Relaxed point defects in OC35Al2Si34 (Amm2)

Each is one defect in a periodic cell, named by the atoms that it adds and removes. Nearby atoms may have rearranged, and its site needn't be the most stable one. Unless it was free, the lattice is the bulk crystal's, which may come from another functional.

One Al vacancy (Al5C105O3Si102, charge -2, atomic moments summing to 0.5 μB), relaxed in r2SCAN:
215
Lattice="0 0 8.7354 0 -9.2471 4.3677 27.776 0 0" pbc="T T T"
C 3.06 0 0.006
C 6.18 -0.001 0.004
C 9.267 0 0.003
C 12.349 0.001 0.001
C 18.51 0.001 0.003
C 21.597 -0.001 0.004
C 24.717 0.001 0.006
Al 0.001 -1.505 1.031
Si 3.096 -1.542 1.096
Si 6.177 -1.542 1.097
Si 9.26 -1.541 1.096
Si 12.345 -1.54 1.094
Si 15.432 -1.54 1.094
Si 18.517 -1.541 1.097
Si 21.6 -1.542 1.097
Si 24.681 -1.542 1.096
C 1.609 -4.625 2.202
C 4.666 -4.622 2.192
C 7.735 -4.624 2.189
C 10.811 -4.623 2.187
C 13.889 -4.623 2.185
C 16.966 -4.623 2.187
C 20.043 -4.623 2.189
C 23.111 -4.622 2.192
C 26.168 -4.624 2.202
C 1.604 -1.521 2.192
C 4.657 -1.539 2.186
C 7.732 -1.541 2.188
C 10.81 -1.541 2.186
C 13.889 -1.54 2.185
C 16.967 -1.54 2.186
C 20.046 -1.54 2.188
C 23.12 -1.538 2.186
C 26.174 -1.521 2.192
Si 1.611 -3.068 3.185
Si 26.166 -3.068 3.185
Si 1.582 -6.186 3.263
Si 4.639 -6.167 3.283
Si 7.721 -6.165 3.281
Si 10.804 -6.164 3.28
Si 13.889 -6.164 3.278
Si 16.973 -6.164 3.28
Si 20.057 -6.165 3.281
Si 23.138 -6.167 3.283
Si 26.196 -6.186 3.263
Si 4.63 -3.081 3.274
Si 7.713 -3.082 3.28
Si 10.801 -3.082 3.279
Si 13.889 -3.082 3.278
Si 16.976 -3.082 3.279
Si 20.065 -3.082 3.28
Si 23.147 -3.08 3.274
Si 7.719 0.001 3.28
Si 10.804 0.001 3.279
Si 13.889 0.001 3.278
Si 16.974 0.001 3.279
C 0.001 -6.049 4.131
O 0.001 -3.068 4.204
C 15.429 -9.246 4.369
C 3.124 -6.167 4.371
C 6.198 -6.166 4.372
C 9.273 -6.164 4.371
C 12.35 -6.164 4.37
C 15.427 -6.164 4.37
C 18.504 -6.164 4.372
C 21.579 -6.165 4.372
C 24.653 -6.167 4.372
C 3.072 -3.084 4.376
C 6.181 -3.082 4.376
C 9.266 -3.082 4.372
C 12.349 -3.082 4.369
C 15.429 -3.082 4.37
C 18.511 -3.082 4.372
C 21.597 -3.082 4.376
C 24.705 -3.084 4.376
C 3.115 -0.009 4.374
C 6.194 -0.001 4.372
C 9.272 0 4.371
C 12.35 0.001 4.369
C 15.427 0.001 4.369
C 18.505 0.001 4.371
C 21.584 0 4.372
C 24.662 -0.008 4.374
Al 0.001 -1.495 5.423
Si 3.059 -7.695 5.479
Si 6.183 -7.707 5.467
Si 9.264 -7.706 5.464
Si 12.347 -7.705 5.463
Si 15.431 -7.705 5.463
Si 18.513 -7.705 5.464
Si 21.595 -7.706 5.467
Si 24.719 -7.695 5.48
Al 0.001 -4.758 5.512
Si 3.099 -4.64 5.462
Si 6.178 -4.628 5.466
Si 9.26 -4.624 5.465
Si 12.346 -4.623 5.463
Si 15.432 -4.623 5.463
Si 18.517 -4.624 5.465
Si 21.599 -4.627 5.466
Si 24.679 -4.64 5.462
Si 3.103 -1.531 5.461
Si 6.179 -1.538 5.467
Si 9.261 -1.54 5.464
Si 12.346 -1.541 5.462
Si 15.431 -1.54 5.462
Si 18.516 -1.54 5.464
Si 21.598 -1.538 5.467
Si 24.674 -1.53 5.461
C 4.671 -7.712 6.543
C 23.106 -7.711 6.544
C 1.655 -7.688 6.59
C 7.741 -7.706 6.555
C 10.813 -7.705 6.554
C 13.889 -7.705 6.553
C 16.964 -7.705 6.554
C 20.037 -7.706 6.555
C 26.122 -7.688 6.59
C 1.623 -4.614 6.582
C 4.656 -4.626 6.554
C 7.732 -4.623 6.557
C 10.81 -4.623 6.555
C 13.889 -4.623 6.553
C 16.967 -4.623 6.555
C 20.045 -4.623 6.557
C 23.122 -4.625 6.554
C 26.154 -4.614 6.583
C 1.619 -1.555 6.553
C 26.158 -1.555 6.553
C 4.661 -1.547 6.556
C 7.734 -1.542 6.556
C 10.811 -1.541 6.554
C 13.889 -1.541 6.552
C 16.966 -1.541 6.554
C 20.043 -1.541 6.556
C 23.116 -1.546 6.556
Si 1.635 -6.197 7.533
Si 26.142 -6.197 7.534
Si 1.543 -9.199 7.597
Si 4.63 -9.241 7.645
Si 20.059 -9.246 7.648
Si 23.147 -9.24 7.645
Si 26.235 -9.199 7.597
Si 4.623 -6.176 7.64
Si 7.714 -6.167 7.647
Si 10.801 -6.165 7.647
Si 13.889 -6.164 7.646
Si 16.976 -6.165 7.647
Si 20.064 -6.167 7.647
Si 23.154 -6.176 7.641
Si 1.553 -3.078 7.634
Si 4.634 -3.086 7.649
Si 7.719 -3.082 7.648
Si 10.803 -3.082 7.647
Si 13.889 -3.082 7.646
Si 16.974 -3.081 7.648
Si 20.059 -3.082 7.648
Si 23.143 -3.085 7.649
Si 26.224 -3.077 7.634
Si 1.567 -0.006 7.573
Si 4.618 -0.002 7.646
Si 7.712 -0.001 7.647
Si 10.801 0 7.647
Si 13.889 0 7.645
Si 16.976 0.001 7.647
Si 20.065 0 7.647
Si 23.159 -0.002 7.646
Si 26.211 -0.005 7.573
O 0 -0.131 8.425
C 0.001 -9.246 8.59
O 0.001 -6.155 8.613
C 0.001 -3.073 8.603
C 6.181 -6.166 8.741
C 9.267 -6.164 8.74
C 12.349 -6.164 8.738
C 15.428 -6.164 8.738
C 18.51 -6.164 8.74
C 21.596 -6.165 8.742
C 3.115 -3.08 8.747
C 6.194 -3.084 8.741
C 9.271 -3.082 8.739
C 12.35 -3.082 8.737
C 15.427 -3.081 8.737
C 18.506 -3.082 8.74
C 21.583 -3.083 8.741
C 24.662 -3.079 8.747
C 3.078 -6.154 8.767
C 24.699 -6.153 8.767
Al 0.001 -7.747 9.786
Si 3.101 -7.723 9.828
Si 6.178 -7.71 9.833
Si 9.261 -7.706 9.832
Si 12.346 -7.706 9.83
Si 15.432 -7.706 9.83
Si 18.517 -7.706 9.832
Si 21.6 -7.709 9.833
Si 24.677 -7.723 9.828
Al 0.001 -4.574 9.796
Si 3.109 -4.611 9.837
Si 6.181 -4.623 9.833
Si 9.262 -4.623 9.832
Si 12.346 -4.623 9.83
Si 15.431 -4.622 9.83
Si 18.516 -4.622 9.832
Si 21.597 -4.623 9.833
Si 24.668 -4.611 9.838
C 1.609 -7.708 10.929
C 4.659 -7.707 10.923
C 7.733 -7.705 10.923
C 10.811 -7.705 10.922
C 13.889 -7.705 10.921
C 16.967 -7.705 10.922
C 20.044 -7.705 10.924
C 23.119 -7.706 10.923
C 26.169 -7.707 10.929

One Si vacancy (Al6C105O3Si101, charge -2, atomic moments summing to 1 μB), loosely relaxed in r2SCAN:
215
Lattice="0 0 8.7354 0 -9.2471 4.3677 27.776 0 0" pbc="T T T"
C 15.431 0.001 0.002
C 18.501 0 0.007
C 21.57 -0.001 0.017
C 24.638 -0.001 0.034
O 27.473 -0.001 0.006
C 2.908 0 0.133
Si 24.657 -1.553 1.118
Si 3.097 -1.528 1.083
Si 6.181 -1.516 1.053
Si 9.262 -1.534 1.08
Si 12.344 -1.54 1.089
Si 15.424 -1.541 1.094
Si 18.504 -1.541 1.099
Si 21.582 -1.544 1.108
Al 27.763 -1.55 1.06
C 13.891 -4.623 2.183
C 16.965 -4.623 2.187
C 20.038 -4.624 2.193
C 23.109 -4.625 2.201
C 26.161 -4.626 2.217
C 1.582 -1.545 2.224
C 4.66 -1.538 2.168
C 7.743 -1.549 2.178
C 10.817 -1.54 2.179
C 13.891 -1.54 2.184
C 16.964 -1.541 2.188
C 20.034 -1.542 2.195
C 23.101 -1.544 2.204
C 26.147 -1.543 2.225
Si 1.662 -3.09 3.165
Si 4.662 -3.079 3.247
Si 26.154 -3.081 3.223
Si 1.577 -6.18 3.267
Si 4.656 -6.182 3.272
Si 7.726 -6.17 3.262
Si 10.804 -6.165 3.27
Si 13.884 -6.164 3.275
Si 16.965 -6.164 3.279
Si 20.047 -6.165 3.285
Si 23.132 -6.167 3.293
Si 26.223 -6.171 3.279
Si 7.732 -3.086 3.257
Si 10.804 -3.081 3.27
Si 13.885 -3.082 3.275
Si 16.966 -3.082 3.28
Si 20.051 -3.083 3.285
Si 23.133 -3.085 3.293
Si 10.805 0.001 3.27
Si 13.884 0.001 3.276
Si 16.964 0.001 3.28
Si 20.045 0 3.286
Si 23.128 -0.002 3.296
Si 26.214 -0.001 3.283
C 0.005 -6.181 4.229
C 27.765 -0.002 4.243
C 6.206 -3.089 4.345
O 27.712 -3.095 4.262
C 6.313 -9.244 4.419
C 3.118 -6.174 4.369
C 6.203 -6.163 4.359
C 9.277 -6.165 4.36
C 12.353 -6.164 4.365
C 15.427 -6.164 4.369
C 18.502 -6.164 4.373
C 21.576 -6.166 4.381
C 24.655 -6.167 4.388
C 3.088 -3.104 4.352
C 9.28 -3.084 4.361
C 12.354 -3.082 4.365
C 15.429 -3.082 4.369
C 18.505 -3.082 4.374
C 21.584 -3.084 4.385
C 24.687 -3.085 4.403
C 3.124 0 4.352
C 15.428 0.001 4.37
C 18.5 0 4.374
C 21.572 -0.001 4.382
C 24.649 -0.002 4.391
Si 6.182 -7.728 5.422
Si 9.262 -7.711 5.448
Al 27.764 -7.7 5.428
Al -0.001 -4.685 5.44
Si 6.196 -4.624 5.443
Si 9.267 -4.624 5.45
Si 3.142 -1.54 5.429
Si 6.21 -1.532 5.446
Si 3.097 -7.719 5.452
Si 12.345 -7.706 5.457
Si 15.424 -7.705 5.462
Si 18.504 -7.705 5.466
Si 21.581 -7.705 5.475
Si 24.657 -7.697 5.486
Si 3.125 -4.643 5.451
Si 12.344 -4.623 5.456
Si 15.424 -4.623 5.461
Si 18.506 -4.624 5.466
Si 21.587 -4.628 5.475
Si 24.667 -4.64 5.483
Al 0.003 -1.482 5.466
Si 9.269 -1.54 5.451
Si 12.346 -1.541 5.457
Si 15.424 -1.541 5.462
Si 18.505 -1.541 5.466
Si 21.584 -1.541 5.475
Si 24.666 -1.529 5.487
C 4.683 -1.703 6.415
C 4.661 -7.707 6.535
C 7.744 -7.695 6.547
C 10.817 -7.705 6.546
C 4.669 -4.626 6.539
C 7.745 -4.616 6.54
C 10.817 -4.623 6.546
C 1.644 -1.558 6.535
C 7.752 -1.538 6.538
C 10.821 -1.54 6.545
C 1.586 -7.699 6.593
C 13.891 -7.705 6.552
C 16.964 -7.705 6.555
C 20.034 -7.706 6.562
C 23.101 -7.707 6.572
C 26.146 -7.704 6.593
C 1.609 -4.602 6.558
C 13.891 -4.622 6.551
C 16.965 -4.622 6.555
C 20.038 -4.624 6.561
C 23.11 -4.625 6.569
C 26.162 -4.621 6.584
C 13.892 -1.54 6.551
C 16.964 -1.541 6.555
C 20.035 -1.542 6.561
C 23.103 -1.543 6.568
C 26.151 -1.537 6.593
Si 1.661 -6.156 7.535
Si 1.557 -9.246 7.643
Si 4.656 -9.246 7.621
Si 7.729 -9.246 7.623
Si 4.662 -6.168 7.614
Si 7.733 -6.161 7.625
Si 10.805 -6.165 7.636
Si 13.885 -6.164 7.643
Si 16.966 -6.164 7.647
Si 26.153 -6.166 7.589
Si 1.576 -3.066 7.635
Si 4.654 -3.067 7.642
Si 7.726 -3.074 7.631
Si 10.804 -3.08 7.637
Si 13.884 -3.082 7.643
Si 16.965 -3.082 7.648
Si 26.222 -3.077 7.647
Si 10.812 0.001 7.638
Si 13.888 0.001 7.644
Si 16.966 0.001 7.648
Si 26.132 0 7.631
Si 20.051 -6.165 7.653
Si 23.133 -6.166 7.66
Si 20.047 -3.083 7.653
Si 23.132 -3.083 7.661
Si 20.044 0 7.653
Si 23.115 -0.002 7.662
O 27.717 -6.155 8.627
C 0.005 -3.069 8.596
C 6.208 -9.245 8.716
C 9.281 -9.246 8.726
C 12.355 -9.246 8.733
C 6.205 -6.157 8.711
C 9.282 -6.161 8.727
C 12.355 -6.163 8.732
C 15.429 -6.164 8.737
C 18.505 -6.164 8.742
C 3.091 -6.143 8.72
C 3.117 -3.073 8.738
C 6.203 -3.08 8.727
C 9.278 -3.08 8.727
C 12.353 -3.081 8.733
C 15.427 -3.081 8.737
C 18.502 -3.082 8.741
C 21.576 -3.083 8.749
C 9.296 0 8.72
C 12.362 0.001 8.732
C 21.584 -6.164 8.752
C 24.688 -6.164 8.771
C 24.655 -3.084 8.756
Al 0.004 -7.767 9.832
Si 3.145 -7.709 9.799
Si 6.208 -7.712 9.814
Si 9.269 -7.705 9.819
Si 12.346 -7.705 9.824
Si 15.425 -7.705 9.829
Si 18.505 -7.706 9.834
Si 21.584 -7.708 9.843
Al 0 -4.564 9.808
Si 3.127 -4.605 9.819
Si 6.196 -4.621 9.81
Si 9.268 -4.622 9.816
Si 12.344 -4.623 9.824
Si 15.424 -4.623 9.829
Si 18.506 -4.623 9.834
Si 21.586 -4.622 9.843
Si 24.667 -7.722 9.854
Si 24.667 -4.611 9.851
C 4.684 -7.547 10.786
C 1.642 -7.686 10.901
C 7.753 -7.706 10.905
C 10.821 -7.705 10.913
C 13.892 -7.705 10.919
C 16.965 -7.705 10.923
C 20.036 -7.706 10.929
C 23.104 -7.707 10.935
C 1.613 -4.643 10.925
C 4.67 -4.617 10.906
C 7.744 -4.629 10.905
C 10.816 -4.622 10.914
C 26.153 -7.709 10.959
Si 1.934 -9.246 11.82
Si 7.706 -9.245 12.004

One Si vacancy (Al6C105O3Si101, charge -1, atomic moments summing to 0.5 μB), loosely relaxed in r2SCAN:
215
Lattice="0 0 8.7354 0 -9.2471 4.3677 27.776 0 0" pbc="T T T"
C 18.503 0.001 0.006
C 21.576 -0.001 0.014
C 24.652 -0.003 0.027
C 2.98 -0.003 0.105
Si 24.654 -1.554 1.111
Al 27.759 -1.557 1.057
Si 3.099 -1.534 1.084
Si 6.179 -1.55 1.092
Si 9.272 -1.538 1.087
Si 12.351 -1.539 1.09
Si 15.428 -1.54 1.094
Si 18.505 -1.541 1.098
Si 21.58 -1.544 1.104
C 13.891 -4.622 2.184
C 16.965 -4.623 2.187
C 20.039 -4.624 2.192
C 23.11 -4.626 2.196
C 26.161 -4.63 2.21
C 1.587 -1.545 2.213
C 4.653 -1.542 2.179
C 7.746 -1.542 2.184
C 10.818 -1.538 2.182
C 13.891 -1.539 2.185
C 16.965 -1.54 2.188
C 20.037 -1.541 2.193
C 23.104 -1.543 2.199
C 26.15 -1.541 2.216
Si 1.629 -3.091 3.175
Si 26.142 -3.082 3.206
Si 1.567 -6.178 3.269
Si 4.644 -6.162 3.286
Si 7.729 -6.164 3.268
Si 10.81 -6.162 3.272
Si 13.889 -6.163 3.276
Si 16.967 -6.164 3.279
Si 20.046 -6.165 3.284
Si 23.128 -6.168 3.289
Si 26.217 -6.172 3.275
Si 4.647 -3.083 3.258
Si 7.732 -3.086 3.265
Si 10.811 -3.08 3.272
Si 13.889 -3.081 3.276
Si 16.969 -3.082 3.279
Si 20.05 -3.083 3.283
Si 23.13 -3.085 3.286
Si 1.55 -0.002 3.266
Si 4.649 0 3.263
Si 16.967 0.001 3.28
Si 20.045 -0.001 3.285
Si 23.125 -0.002 3.292
Si 26.209 -0.002 3.28
C 0.002 -6.181 4.228
O 27.748 -3.094 4.242
C 27.767 -0.004 4.238
C 6.197 -3.092 4.35
C 12.356 -9.244 4.367
C 15.429 -9.246 4.37
C 3.113 -6.174 4.373
C 6.197 -6.162 4.362
C 9.275 -6.162 4.362
C 12.353 -6.162 4.366
C 15.428 -6.163 4.369
C 18.503 -6.164 4.373
C 21.577 -6.166 4.378
C 24.656 -6.168 4.383
C 3.074 -3.106 4.354
C 9.276 -3.081 4.362
C 12.353 -3.08 4.366
C 15.429 -3.081 4.37
C 18.506 -3.082 4.374
C 21.587 -3.084 4.382
C 24.692 -3.086 4.397
C 3.118 -0.002 4.356
C 18.502 0 4.374
C 21.575 -0.001 4.38
C 24.651 -0.003 4.386
C 6.37 -9.24 4.483
Al 27.759 -7.699 5.424
Al 27.771 -4.687 5.438
Si 3.116 -1.546 5.425
Si 6.215 -1.534 5.439
Si 3.101 -7.719 5.452
Si 6.183 -7.69 5.463
Si 9.273 -7.702 5.455
Si 12.351 -7.704 5.458
Si 15.428 -7.704 5.461
Si 18.505 -7.705 5.466
Si 21.58 -7.706 5.472
Si 24.653 -7.699 5.479
Si 3.11 -4.643 5.457
Si 6.192 -4.622 5.453
Si 9.272 -4.621 5.454
Si 12.35 -4.622 5.458
Si 15.428 -4.622 5.461
Si 18.507 -4.624 5.465
Si 21.584 -4.627 5.472
Si 24.662 -4.64 5.477
Al -0.003 -1.483 5.461
Si 9.276 -1.538 5.453
Si 12.351 -1.539 5.458
Si 15.428 -1.54 5.461
Si 18.506 -1.541 5.465
Si 21.582 -1.541 5.472
Si 24.663 -1.53 5.482
C 4.669 -1.722 6.405
C 4.655 -7.704 6.548
C 10.818 -7.702 6.55
C 4.661 -4.627 6.54
C 7.74 -4.614 6.542
C 10.815 -4.62 6.548
C 1.635 -1.559 6.543
C 7.746 -1.538 6.541
C 10.818 -1.538 6.548
C 1.591 -7.705 6.581
C 7.748 -7.696 6.554
C 13.891 -7.704 6.552
C 16.965 -7.705 6.556
C 20.036 -7.706 6.561
C 23.104 -7.708 6.567
C 26.149 -7.709 6.585
C 1.603 -4.607 6.562
C 13.891 -4.622 6.552
C 16.965 -4.623 6.555
C 20.039 -4.624 6.56
C 23.111 -4.625 6.564
C 26.162 -4.62 6.577
C 13.891 -1.54 6.552
C 16.965 -1.54 6.555
C 20.037 -1.542 6.56
C 23.107 -1.544 6.564
C 26.154 -1.542 6.586
Si 1.629 -6.161 7.544
Si 1.907 -0.004 7.466
Si 7.736 -9.244 7.635
Si 10.813 -9.244 7.64
Si 13.889 -9.245 7.644
Si 4.647 -6.165 7.626
Si 7.734 -6.154 7.632
Si 10.811 -6.161 7.64
Si 13.889 -6.163 7.644
Si 16.969 -6.164 7.647
Si 26.141 -6.168 7.572
Si 1.565 -3.074 7.637
Si 7.728 -3.076 7.637
Si 10.81 -3.079 7.64
Si 13.889 -3.081 7.643
Si 16.967 -3.082 7.647
Si 26.216 -3.08 7.644
Si 16.967 0.001 7.647
Si 26.139 -0.002 7.618
Si 20.05 -6.165 7.651
Si 23.13 -6.167 7.654
Si 4.641 -3.082 7.654
Si 20.046 -3.083 7.651
Si 23.128 -3.084 7.657
Si 20.045 -0.001 7.652
Si 23.117 -0.002 7.656
O 27.751 -6.161 8.608
C 0.001 -3.075 8.596
C 6.205 -9.244 8.721
C 9.281 -9.243 8.731
C 12.355 -9.245 8.735
C 15.428 -9.246 8.738
C 9.277 -6.159 8.73
C 12.354 -6.162 8.734
C 15.429 -6.163 8.737
C 18.506 -6.164 8.741
C 21.587 -6.165 8.75
C 3.078 -6.145 8.723
C 6.196 -6.15 8.715
C 3.111 -3.078 8.743
C 6.196 -3.078 8.729
C 9.275 -3.078 8.73
C 12.353 -3.08 8.734
C 15.428 -3.081 8.737
C 18.503 -3.082 8.741
C 21.577 -3.083 8.746
O 27.528 -0.004 8.707
C 24.692 -6.166 8.765
C 24.656 -3.086 8.751
Al -0.001 -7.771 9.827
Si 3.118 -7.709 9.792
Si 6.219 -7.707 9.804
Si 9.278 -7.701 9.82
Si 12.352 -7.703 9.825
Si 15.428 -7.705 9.829
Si 18.506 -7.706 9.833
Si 21.583 -7.709 9.84
Si 24.664 -7.723 9.849
Si 3.112 -4.608 9.825
Si 6.192 -4.618 9.819
Si 9.271 -4.62 9.821
Si 12.35 -4.621 9.826
Si 15.428 -4.622 9.829
Si 18.507 -4.623 9.833
Si 21.584 -4.622 9.84
Si 24.661 -4.613 9.845
Al 27.771 -4.568 9.805
C 4.677 -7.519 10.769
C 1.635 -7.694 10.911
C 7.747 -7.702 10.907
C 10.819 -7.702 10.915
C 13.892 -7.704 10.92
C 16.965 -7.705 10.923
C 20.038 -7.706 10.928
C 23.108 -7.707 10.931
C 1.607 -4.644 10.928
C 4.662 -4.617 10.906
C 7.739 -4.625 10.909
C 10.814 -4.621 10.916
C 26.157 -7.708 10.953
Si 7.74 -9.243 11.989
Si 10.816 -9.244 12.007
Si 13.89 -9.246 12.011
C 9.29 -9.243 13.1

One interstitial O atom (Al6C105O4Si102, charge -2), relaxed in r2SCAN:
217
Lattice="0 0 8.7354 0 -9.2471 4.3677 27.776 0 0" pbc="T T T"
C 18.501 0 0.007
C 21.576 0.001 0.021
Si 3.207 -1.508 1.003
Si 6.229 -1.544 1.055
Si 9.29 -1.542 1.066
Si 12.361 -1.542 1.075
Si 15.434 -1.542 1.087
Si 18.507 -1.542 1.099
Si 21.576 -1.544 1.112
Si 24.636 -1.539 1.121
Al 0.015 -1.712 1.241
C 4.726 -1.539 2.141
C 1.8 -1.426 2.092
C 26.065 -4.671 2.221
C 16.961 -4.624 2.185
C 20.023 -4.623 2.197
C 23.077 -4.625 2.205
C 7.77 -1.541 2.154
C 10.83 -1.541 2.163
C 13.895 -1.541 2.173
C 16.96 -1.541 2.185
C 20.024 -1.541 2.197
C 23.079 -1.54 2.205
C 26.069 -1.491 2.221
O 0.124 -3.088 2.617
Si 1.77 -3.082 2.935
Si 1.591 -6.162 3.232
Si 4.664 -6.16 3.245
Si 7.746 -6.165 3.246
Si 4.666 -3.084 3.225
Si 7.742 -3.083 3.243
Si 1.591 0 3.232
Si 4.664 -0.006 3.245
Si 7.746 -0.001 3.247
Si 10.822 -6.165 3.255
Si 13.898 -6.165 3.265
Si 16.973 -6.165 3.276
Si 20.05 -6.164 3.288
Si 23.131 -6.161 3.299
Si 26.208 -6.159 3.266
Si 10.82 -3.083 3.254
Si 13.897 -3.083 3.264
Si 16.972 -3.082 3.276
Si 20.048 -3.082 3.289
Si 23.132 -3.083 3.301
Si 26.25 -3.08 3.275
Si 10.822 -0.001 3.255
Si 13.898 -0.001 3.265
Si 16.973 0 3.277
Si 20.05 0 3.288
Si 23.132 -0.005 3.299
Si 26.209 -0.002 3.267
C 0.022 -6.12 4.21
C 0.022 -0.044 4.211
C 6.222 -6.167 4.336
C 9.292 -6.166 4.343
C 3.072 -3.083 4.325
C 6.207 -3.082 4.336
C 9.287 -3.082 4.342
C 9.292 0 4.343
C 24.67 -9.226 4.408
C 3.145 -6.166 4.35
C 12.361 -6.166 4.352
C 15.429 -6.166 4.363
C 18.498 -6.165 4.375
C 21.569 -6.165 4.387
C 24.651 -6.168 4.4
C 12.359 -3.082 4.351
C 15.428 -3.083 4.363
C 18.496 -3.082 4.375
C 21.567 -3.082 4.387
C 24.652 -3.082 4.401
C 12.361 0 4.352
C 15.429 0.001 4.363
C 18.498 0.001 4.375
C 21.569 0 4.387
O 27.325 -3.079 4.743
Si 3.126 -7.694 5.433
Si 6.208 -7.712 5.422
Si 9.283 -7.707 5.434
Si 12.359 -7.707 5.443
Al 0.004 -7.646 5.412
Si 3.094 -4.633 5.429
Si 6.202 -4.627 5.425
Si 9.282 -4.625 5.433
Si 12.359 -4.624 5.443
Si 3.094 -1.533 5.429
Si 6.202 -1.538 5.425
Si 9.283 -1.541 5.433
Si 12.359 -1.542 5.443
Si 15.435 -7.707 5.455
Si 18.511 -7.706 5.467
Si 21.586 -7.704 5.478
Si 24.658 -7.688 5.492
Al 27.714 -4.653 5.498
Si 15.434 -4.624 5.454
Si 18.509 -4.624 5.466
Si 21.583 -4.623 5.478
Si 24.657 -4.627 5.49
Si 15.434 -1.541 5.454
Si 18.509 -1.541 5.466
Si 21.582 -1.542 5.478
Si 24.657 -1.538 5.49
Al 27.713 -1.508 5.501
C 1.628 -7.703 6.538
C 4.694 -7.722 6.508
C 7.757 -7.709 6.52
C 10.826 -7.707 6.53
C 13.894 -7.706 6.541
C 4.678 -4.623 6.504
C 7.755 -4.623 6.518
C 10.826 -4.624 6.53
C 13.894 -4.624 6.54
C 4.679 -1.541 6.503
C 7.756 -1.542 6.519
C 10.826 -1.541 6.53
C 13.894 -1.541 6.541
C 16.963 -7.706 6.553
C 20.032 -7.706 6.565
C 23.1 -7.708 6.576
C 26.167 -7.702 6.575
C 1.617 -4.615 6.561
C 16.961 -4.624 6.552
C 20.028 -4.624 6.564
C 23.093 -4.625 6.577
C 26.115 -4.648 6.644
C 1.618 -1.545 6.561
C 16.961 -1.541 6.552
C 20.028 -1.541 6.564
C 23.092 -1.539 6.576
C 26.113 -1.512 6.647
Si 1.617 -6.163 7.545
Si 4.665 -6.179 7.581
Si 7.742 -6.165 7.608
Si 10.82 -6.166 7.621
Si 13.898 -6.165 7.632
Si 16.975 -6.165 7.644
Si 26.143 -6.175 7.601
Si 1.557 -3.081 7.633
Si 4.668 -3.083 7.595
Si 7.748 -3.083 7.609
Si 10.823 -3.083 7.621
Si 13.897 -3.083 7.632
Si 16.972 -3.083 7.644
Si 7.742 0 7.608
Si 10.82 0 7.622
Si 13.897 -0.001 7.632
Si 16.975 0 7.644
Si 20.053 -6.165 7.655
Si 23.13 -6.168 7.66
Si 20.047 -3.082 7.655
Si 23.126 -3.082 7.667
Si 26.206 -3.081 7.673
Si 20.053 0 7.655
O 0.016 -6.217 8.553
C 0.008 -3.083 8.59
C 3.144 -9.246 8.717
C 6.222 -9.245 8.704
C 3.132 -6.198 8.672
C 6.214 -6.163 8.694
C 9.288 -6.165 8.708
C 12.359 -6.165 8.719
C 15.429 -6.165 8.73
C 18.501 -6.164 8.743
C 3.168 -3.083 8.694
C 6.228 -3.082 8.695
C 9.295 -3.082 8.708
C 12.361 -3.083 8.718
C 15.427 -3.083 8.73
C 18.495 -3.082 8.742
C 6.214 -0.002 8.694
C 9.288 0 8.709
C 12.36 0 8.719
C 15.429 0 8.73
C 24.652 -9.244 8.767
C 21.576 -6.165 8.756
C 24.671 -6.185 8.774
C 21.562 -3.082 8.753
C 24.633 -3.082 8.771
Si 3.208 -4.659 9.738
Al 0.003 -7.764 9.78
Si 3.125 -7.718 9.8
Si 6.208 -7.701 9.79
Si 9.283 -7.705 9.801
Si 12.359 -7.706 9.811
Si 15.436 -7.706 9.823
Si 18.512 -7.706 9.834
Si 21.587 -7.707 9.846
Si 6.23 -4.621 9.79
Si 9.291 -4.623 9.801
Si 12.361 -4.624 9.811
Si 15.435 -4.624 9.822
Si 18.507 -4.623 9.834
Si 21.576 -4.621 9.847
Si 24.659 -7.723 9.859
Si 24.635 -4.626 9.856
Al 0.015 -4.448 9.982
C 1.804 -4.738 10.826
C 1.626 -7.704 10.905
C 4.693 -7.691 10.876
C 7.757 -7.703 10.888
C 10.826 -7.706 10.898
C 13.894 -7.706 10.909
C 16.964 -7.706 10.921
C 20.033 -7.705 10.932
C 23.1 -7.703 10.943
C 26.169 -7.705 10.943
C 4.728 -4.628 10.876
C 7.771 -4.624 10.889
C 10.83 -4.624 10.898
C 13.895 -4.624 10.908
Si 1.62 -9.245 11.913
Si 4.665 -9.234 11.95
Si 23.13 -9.244 12.028
Si 26.14 -9.232 11.971
O 0.014 -9.195 12.927
C 3.131 -9.214 13.042
